Relaxed structures: Fm-3m LiF(100) on I-4 Cu2ZnSnS4(100)

8 cells of LiF(100) on 1 of Cu2ZnSnS4(100), with [011] along [010]; the film is strained by −3.8% and −4.0% in the plane and +3.1% along its normal. The learned potential PET-MAD placed the film on the substrate, for up to three pairs of terminations. DFT then relaxed up to 6 Å on each side of the interface, with the rest of the substrate held and the rest of the film rigid, and the same atoms of each slab alone.

The interface (18 Cu, 72 F, 72 Li, 36 S, 9 Sn and 9 Zn atoms), relaxed in r2SCAN+rVV10:
216
Lattice="5.3958 0 0 0 10.7689 0 0 0 57.6" pbc="T T F"
S 1.843 4.797 7.208
S 3.369 6.274 7.312
Sn 2.123 8.341 8.423
Zn 5.387 5.524 8.598
Cu 2.264 3.329 8.798
Cu 0.347 10.395 9.188
S 1.499 1.409 9.731
S 4.068 4.079 9.884
S 4.008 9.297 9.896
S 1.252 6.74 10.107
Cu 2.706 5.37 11.201
Zn 2.773 10.751 11.194
Sn 0.036 2.68 11.286
Cu 5.345 8.118 11.349
S 4.066 6.667 12.553
S 1.294 9.521 12.563
S 4.011 1.289 12.679
S 1.458 4.083 12.662
Cu 0 0 13.959
Cu 2.698 2.692 13.959
Zn 0 5.385 13.959
Sn 2.698 8.077 13.959
S 1.393 1.3 15.229
S 3.968 4.085 15.264
S 1.305 6.684 15.386
S 4.125 9.469 15.351
Zn 2.698 0 16.657
Sn 0 2.692 16.657
Cu 2.698 5.385 16.657
Cu 0 8.077 16.657
S 4.091 6.684 17.927
S 1.428 4.085 18.049
S 1.27 9.469 17.962
S 4.003 1.3 18.084
Cu 0 0 19.354
Cu 2.698 2.692 19.354
Zn 0 5.385 19.354
Sn 2.698 8.077 19.354
S 1.393 1.3 20.625
S 3.968 4.085 20.66
S 4.125 9.469 20.747
S 1.305 6.684 20.782
Zn 2.698 0 22.052
Sn 0 2.692 22.052
Cu 2.698 5.385 22.052
Cu 0 8.077 22.052
S 4.091 6.684 23.323
S 1.428 4.085 23.445
S 1.27 9.469 23.357
S 4.003 1.3 23.48
Cu 0 0 24.75
Cu 2.698 2.692 24.75
Zn 0 5.385 24.75
Sn 2.698 8.077 24.75
S 1.393 1.278 26.016
S 3.928 4.099 26.044
S 4.112 9.512 26.144
S 1.313 6.69 26.159
Sn 5.344 2.663 27.379
Cu 0.058 8.161 27.404
Cu 2.697 5.435 27.484
Zn 2.607 10.713 27.485
S 4.156 6.773 28.614
S 1.332 4.07 28.748
S 1.452 9.266 28.848
S 3.882 1.383 28.942
Cu 5.254 10.564 29.409
Cu 3.082 3.248 29.848
Zn 0.024 5.498 30.043
Sn 3.318 8.326 30.392
S 1.974 6.203 31.315
S 3.535 4.728 31.366
F 0.166 0.157 33.962
F 2.863 0.155 33.958
Li 1.511 1.508 34.046
Li 4.21 1.509 34.046
F 2.853 2.843 34.034
F 0.161 2.854 33.975
Li 4.196 4.204 34.036
Li 1.521 6.868 34.01
F 0.167 8.228 33.958
F 2.871 8.234 33.973
Li 4.217 9.58 34.037
Li 1.514 4.201 34.097
F 0.159 5.538 34.056
Li 4.215 6.877 34.117
Li 1.514 9.577 34.051
F 2.862 5.546 34.174
Li 0.165 0.158 36.048
Li 2.865 0.159 36.045
F 1.516 9.584 36.046
F 4.214 9.582 36.045
F 1.511 1.497 36.057
F 4.214 1.496 36.056
Li 0.161 2.849 36.061
Li 2.865 2.852 36.055
F 1.506 4.184 36.1
F 4.218 4.186 36.1
Li 0.167 5.541 36.065
Li 2.861 5.542 36.091
F 1.509 6.903 36.092
F 4.219 6.905 36.095
Li 0.172 8.235 36.062
Li 2.861 8.232 36.058
F 0.166 0.157 38.106
F 2.864 0.157 38.105
Li 1.515 1.504 38.108
Li 4.213 1.504 38.109
F 0.166 2.843 38.121
F 2.864 2.844 38.118
Li 1.513 4.194 38.113
Li 4.214 4.194 38.109
F 0.166 5.545 38.126
F 2.864 5.544 38.123
Li 1.514 6.891 38.109
Li 4.215 6.891 38.114
F 0.167 8.244 38.118
F 2.865 8.242 38.115
Li 1.516 9.583 38.112
Li 4.213 9.582 38.109
Li 0.166 0.159 40.162
Li 2.864 0.159 40.162
F 1.515 1.505 40.162
F 4.213 1.505 40.162
Li 0.166 2.851 40.162
Li 2.864 2.851 40.162
F 1.515 4.197 40.162
F 4.213 4.197 40.162
Li 0.166 5.543 40.162
Li 2.864 5.543 40.162
F 1.515 6.889 40.162
F 4.213 6.889 40.162
Li 0.166 8.235 40.162
Li 2.864 8.235 40.162
F 1.515 9.581 40.162
F 4.213 9.581 40.162
F 0.166 0.159 42.207
F 2.864 0.159 42.207
Li 1.515 1.505 42.207
Li 4.213 1.505 42.207
F 0.166 2.851 42.207
F 2.864 2.851 42.207
Li 1.515 4.197 42.207
Li 4.213 4.197 42.207
F 0.166 5.543 42.207
F 2.864 5.543 42.207
Li 1.515 6.889 42.207
Li 4.213 6.889 42.207
F 0.166 8.235 42.207
F 2.864 8.235 42.207
Li 1.515 9.581 42.207
Li 4.213 9.581 42.207
Li 0.166 0.159 44.251
Li 2.864 0.159 44.251
F 1.515 1.505 44.251
F 4.213 1.505 44.251
Li 0.166 2.851 44.251
Li 2.864 2.851 44.251
F 1.515 4.197 44.251
F 4.213 4.197 44.251
Li 0.166 5.543 44.251
Li 2.864 5.543 44.251
F 1.515 6.889 44.251
F 4.213 6.889 44.251
Li 0.166 8.235 44.251
Li 2.864 8.235 44.251
F 1.515 9.581 44.251
F 4.213 9.581 44.251
F 0.166 0.159 46.296
F 2.864 0.159 46.296
Li 1.515 1.505 46.296
Li 4.213 1.505 46.296
F 0.166 2.851 46.296
F 2.864 2.851 46.296
Li 1.515 4.197 46.296
Li 4.213 4.197 46.296
F 0.166 5.543 46.296
F 2.864 5.543 46.296
Li 1.515 6.889 46.296
Li 4.213 6.889 46.296
F 0.166 8.235 46.296
F 2.864 8.235 46.296
Li 1.515 9.581 46.296
Li 4.213 9.581 46.296
F 1.518 1.505 48.35
F 4.216 1.505 48.35
F 1.518 4.197 48.35
F 4.216 4.197 48.35
F 1.518 6.889 48.35
F 4.216 6.889 48.35
F 1.518 9.581 48.35
F 4.216 9.581 48.35
Li 0.169 0.158 48.353
Li 2.867 0.158 48.353
Li 0.169 2.851 48.353
Li 2.867 2.851 48.353
Li 0.169 5.543 48.353
Li 2.867 5.543 48.353
Li 0.169 8.235 48.353
Li 2.867 8.235 48.353
Li 1.518 1.502 50.346
Li 4.216 1.502 50.346
Li 1.518 4.194 50.346
Li 4.216 4.194 50.346
Li 1.518 6.886 50.346
Li 4.216 6.886 50.346
Li 1.518 9.579 50.346
Li 4.216 9.579 50.346
F 0.171 0.158 50.429
F 2.868 0.158 50.429
F 0.171 2.851 50.429
F 2.868 2.851 50.429
F 0.171 5.543 50.429
F 2.868 5.543 50.429
F 0.171 8.235 50.429
F 2.868 8.235 50.429

The strained slab of Fm-3m LiF(100) alone (72 F and 72 Li atoms), relaxed in r2SCAN+rVV10:
144
Lattice="5.3958 0 0 0 10.7689 0 0 0 30.24" pbc="T T F"
F 0.175 0.166 6.917
F 2.873 0.166 6.916
F 0.176 2.858 6.917
F 2.873 2.858 6.918
F 0.175 5.55 6.916
F 2.873 5.55 6.917
F 0.175 8.242 6.916
F 2.873 8.242 6.917
Li 1.524 1.511 6.974
Li 4.223 1.511 6.975
Li 1.524 4.205 6.974
Li 4.223 4.205 6.974
Li 1.524 6.896 6.975
Li 4.222 6.896 6.974
Li 1.524 9.588 6.974
Li 4.222 9.588 6.975
Li 0.175 0.166 8.972
Li 2.873 0.166 8.973
F 1.524 1.512 8.983
F 4.222 1.512 8.983
Li 0.175 2.859 8.972
Li 2.873 2.859 8.968
F 1.524 4.205 8.983
F 4.222 4.205 8.983
Li 0.175 5.551 8.974
Li 2.873 5.551 8.973
F 1.524 6.897 8.983
F 4.222 6.897 8.983
Li 0.175 8.243 8.975
Li 2.873 8.243 8.97
F 1.524 9.589 8.983
F 4.222 9.589 8.983
F 0.174 0.167 11.03
F 2.872 0.167 11.03
Li 1.523 1.514 11.03
Li 4.221 1.513 11.029
F 0.174 2.859 11.03
F 2.872 2.859 11.031
Li 1.523 4.205 11.03
Li 4.221 4.205 11.031
F 0.174 5.551 11.03
F 2.872 5.552 11.03
Li 1.523 6.897 11.031
Li 4.22 6.898 11.03
F 0.174 8.244 11.03
F 2.872 8.244 11.031
Li 1.523 9.59 11.03
Li 4.221 9.59 11.031
Li 0.173 0.168 13.077
Li 2.871 0.168 13.077
F 1.522 1.514 13.077
F 4.22 1.514 13.077
Li 0.173 2.86 13.077
Li 2.871 2.86 13.077
F 1.522 4.206 13.077
F 4.22 4.206 13.077
Li 0.173 5.552 13.077
Li 2.871 5.552 13.077
F 1.522 6.899 13.077
F 4.22 6.899 13.077
Li 0.173 8.245 13.077
Li 2.871 8.245 13.077
F 1.522 9.591 13.077
F 4.22 9.591 13.077
F 0.173 0.168 15.121
F 2.871 0.168 15.121
Li 1.522 1.514 15.121
Li 4.22 1.514 15.121
F 0.173 2.86 15.121
F 2.871 2.86 15.121
Li 1.522 4.206 15.121
Li 4.22 4.206 15.121
F 0.173 5.552 15.121
F 2.871 5.552 15.121
Li 1.522 6.899 15.121
Li 4.22 6.899 15.121
F 0.173 8.245 15.121
F 2.871 8.245 15.121
Li 1.522 9.591 15.121
Li 4.22 9.591 15.121
Li 0.173 0.168 17.166
Li 2.871 0.168 17.166
F 1.522 1.514 17.166
F 4.22 1.514 17.166
Li 0.173 2.86 17.166
Li 2.871 2.86 17.166
F 1.522 4.206 17.166
F 4.22 4.206 17.166
Li 0.173 5.552 17.166
Li 2.871 5.552 17.166
F 1.522 6.899 17.166
F 4.22 6.899 17.166
Li 0.173 8.245 17.166
Li 2.871 8.245 17.166
F 1.522 9.591 17.166
F 4.22 9.591 17.166
F 0.173 0.168 19.21
F 2.871 0.168 19.21
Li 1.522 1.514 19.21
Li 4.22 1.514 19.21
F 0.173 2.86 19.21
F 2.871 2.86 19.21
Li 1.522 4.206 19.21
Li 4.22 4.206 19.21
F 0.173 5.552 19.21
F 2.871 5.552 19.21
Li 1.522 6.899 19.21
Li 4.22 6.899 19.21
F 0.173 8.245 19.21
F 2.871 8.245 19.21
Li 1.522 9.591 19.21
Li 4.22 9.591 19.21
Li 0.176 0.168 21.267
Li 2.873 0.168 21.267
F 1.525 1.514 21.264
F 4.223 1.514 21.264
Li 0.176 2.86 21.267
Li 2.873 2.86 21.267
F 1.525 4.206 21.264
F 4.223 4.206 21.264
Li 0.176 5.552 21.267
Li 2.873 5.552 21.267
F 1.525 6.898 21.264
F 4.223 6.898 21.264
Li 0.176 8.245 21.267
Li 2.873 8.245 21.267
F 1.525 9.591 21.264
F 4.223 9.591 21.264
F 0.177 0.168 23.344
F 2.875 0.168 23.344
Li 1.525 1.511 23.261
Li 4.223 1.511 23.261
F 0.177 2.86 23.344
F 2.875 2.86 23.344
Li 1.525 4.204 23.261
Li 4.223 4.204 23.261
F 0.177 5.552 23.344
F 2.875 5.552 23.344
Li 1.525 6.896 23.261
Li 4.223 6.896 23.261
F 0.177 8.245 23.344
F 2.875 8.245 23.344
Li 1.525 9.588 23.261
Li 4.223 9.588 23.261

The interface (18 Cu, 72 F, 72 Li, 36 S, 9 Sn and 9 Zn atoms), relaxed in r2SCAN+rVV10:
216
Lattice="5.3958 0 0 0 10.7689 0 0 0 57.6" pbc="T T F"
S 3.938 6.584 6.917
S 1.429 9.623 6.852
Sn 2.661 8.156 8.165
Zn 5.148 5.97 8.616
Cu 0.255 10.191 8.558
Cu 2.686 2.675 9.384
S 1.24 1.166 9.71
S 4.138 4.163 9.762
S 4.058 9.38 9.84
S 1.423 6.748 9.86
Cu 2.729 5.372 11.137
Cu 0.019 8.05 11.121
Zn 2.709 10.719 11.134
Sn 0.029 2.676 11.225
S 4.102 6.687 12.437
S 1.262 9.462 12.475
S 3.975 1.28 12.599
S 1.463 4.11 12.571
Cu 0 0 13.863
Cu 2.698 2.692 13.863
Zn 0 5.385 13.863
Sn 2.698 8.077 13.863
S 1.393 1.3 15.133
S 3.968 4.085 15.168
S 1.305 6.684 15.29
S 4.125 9.469 15.256
Zn 2.698 0 16.561
Sn 0 2.692 16.561
Cu 2.698 5.385 16.561
Cu 0 8.077 16.561
S 4.091 6.684 17.831
S 1.27 9.469 17.866
S 4.003 1.3 17.988
S 1.428 4.085 17.954
Cu 0 0 19.259
Cu 2.698 2.692 19.259
Zn 0 5.385 19.259
Sn 2.698 8.077 19.259
S 1.393 1.3 20.529
S 3.968 4.085 20.564
S 1.305 6.684 20.686
S 4.125 9.469 20.652
Zn 2.698 0 21.957
Sn 0 2.692 21.957
Cu 2.698 5.385 21.957
Cu 0 8.077 21.957
S 4.091 6.684 23.227
S 1.428 4.085 23.349
S 1.27 9.469 23.262
S 4.003 1.3 23.384
Cu 0 0 24.654
Cu 2.698 2.692 24.654
Zn 0 5.385 24.654
Sn 2.698 8.077 24.654
S 1.427 1.278 25.92
S 3.927 4.116 25.944
S 4.142 9.461 26.04
S 1.291 6.685 26.08
Sn 5.356 2.67 27.27
Cu 2.645 5.351 27.384
Cu 5.367 8.049 27.396
Zn 2.712 10.73 27.385
S 3.958 6.75 28.638
S 1.359 9.369 28.644
S 4.163 1.188 28.82
S 1.238 4.145 28.751
Cu 2.713 2.692 29.174
Zn 0.231 5.967 29.867
Cu 5.177 10.197 29.893
Sn 2.737 8.163 30.341
S 1.467 6.565 31.551
S 3.966 9.684 31.596
F 5.205 0.053 34.324
F 2.504 2.74 34.294
F 5.202 2.739 34.297
F 5.2 5.426 34.289
F 2.506 8.121 34.324
F 2.498 0.051 34.353
Li 1.156 1.393 34.39
Li 3.85 1.389 34.385
Li 1.156 4.086 34.392
Li 3.853 4.084 34.39
F 2.509 5.426 34.357
Li 1.152 6.782 34.38
Li 3.857 6.78 34.404
F 5.204 8.12 34.378
Li 1.153 9.467 34.395
Li 3.854 9.465 34.364
Li 2.505 0.046 36.383
Li 5.2 0.045 36.384
F 1.153 1.398 36.389
F 3.853 1.398 36.387
Li 2.504 2.739 36.388
Li 5.201 2.737 36.39
F 1.152 4.082 36.384
F 3.855 4.082 36.386
Li 2.503 5.432 36.383
Li 5.203 5.433 36.396
F 1.155 6.774 36.397
F 3.853 6.774 36.398
Li 2.504 8.125 36.386
Li 5.202 8.126 36.384
F 1.156 9.471 36.399
F 3.852 9.471 36.398
F 2.503 0.05 38.435
F 5.201 0.049 38.434
Li 1.154 1.393 38.438
Li 3.852 1.393 38.441
F 2.503 2.74 38.431
F 5.201 2.74 38.433
Li 1.155 4.085 38.443
Li 3.852 4.086 38.441
F 2.503 5.429 38.434
F 5.201 5.43 38.433
Li 1.155 6.779 38.438
Li 3.852 6.779 38.44
F 2.503 8.123 38.436
F 5.201 8.123 38.437
Li 1.154 9.47 38.439
Li 3.852 9.47 38.436
Li 2.503 0.047 40.481
Li 5.201 0.047 40.481
F 1.154 1.393 40.481
F 3.852 1.393 40.481
Li 2.503 2.74 40.481
Li 5.201 2.74 40.481
F 1.154 4.086 40.481
F 3.852 4.086 40.481
Li 2.503 5.432 40.481
Li 5.201 5.432 40.481
F 1.154 6.778 40.481
F 3.852 6.778 40.481
Li 2.503 8.124 40.481
Li 5.201 8.124 40.481
F 1.154 9.47 40.481
F 3.852 9.47 40.481
F 2.503 0.047 42.526
F 5.201 0.047 42.526
Li 1.154 1.393 42.526
Li 3.852 1.393 42.526
F 2.503 2.74 42.526
F 5.201 2.74 42.526
Li 1.154 4.086 42.526
Li 3.852 4.086 42.526
F 2.503 5.432 42.526
F 5.201 5.432 42.526
Li 1.154 6.778 42.526
Li 3.852 6.778 42.526
F 2.503 8.124 42.526
F 5.201 8.124 42.526
Li 1.154 9.47 42.526
Li 3.852 9.47 42.526
Li 2.503 0.047 44.57
Li 5.201 0.047 44.57
F 1.154 1.393 44.57
F 3.852 1.393 44.57
Li 2.503 2.74 44.57
Li 5.201 2.74 44.57
F 1.154 4.086 44.57
F 3.852 4.086 44.57
Li 2.503 5.432 44.57
Li 5.201 5.432 44.57
F 1.154 6.778 44.57
F 3.852 6.778 44.57
Li 2.503 8.124 44.57
Li 5.201 8.124 44.57
F 1.154 9.47 44.57
F 3.852 9.47 44.57
F 2.503 0.047 46.615
F 5.201 0.047 46.615
Li 1.154 1.393 46.615
Li 3.852 1.393 46.615
F 2.503 2.74 46.615
F 5.201 2.74 46.615
Li 1.154 4.086 46.615
Li 3.852 4.086 46.615
F 2.503 5.432 46.615
F 5.201 5.432 46.615
Li 1.154 6.778 46.615
Li 3.852 6.778 46.615
F 2.503 8.124 46.615
F 5.201 8.124 46.615
Li 1.154 9.47 46.615
Li 3.852 9.47 46.615
Li 2.506 0.047 48.672
Li 5.204 0.047 48.672
F 1.157 1.393 48.669
F 3.855 1.393 48.669
Li 2.506 2.739 48.672
Li 5.204 2.739 48.672
F 1.157 4.086 48.669
F 3.855 4.086 48.669
Li 2.506 5.432 48.672
Li 5.204 5.432 48.672
F 1.157 6.778 48.669
F 3.855 6.778 48.669
Li 2.506 8.124 48.672
Li 5.204 8.124 48.672
F 1.157 9.47 48.669
F 3.855 9.47 48.669
F 2.508 0.047 50.748
F 5.205 0.047 50.748
Li 1.157 1.391 50.665
Li 3.855 1.391 50.665
F 2.508 2.739 50.748
F 5.205 2.739 50.748
Li 1.157 4.083 50.665
Li 3.855 4.083 50.665
F 2.508 5.432 50.748
F 5.205 5.432 50.748
Li 1.157 6.775 50.665
Li 3.855 6.775 50.665
F 2.508 8.124 50.748
F 5.205 8.124 50.748
Li 1.157 9.467 50.665
Li 3.855 9.467 50.665
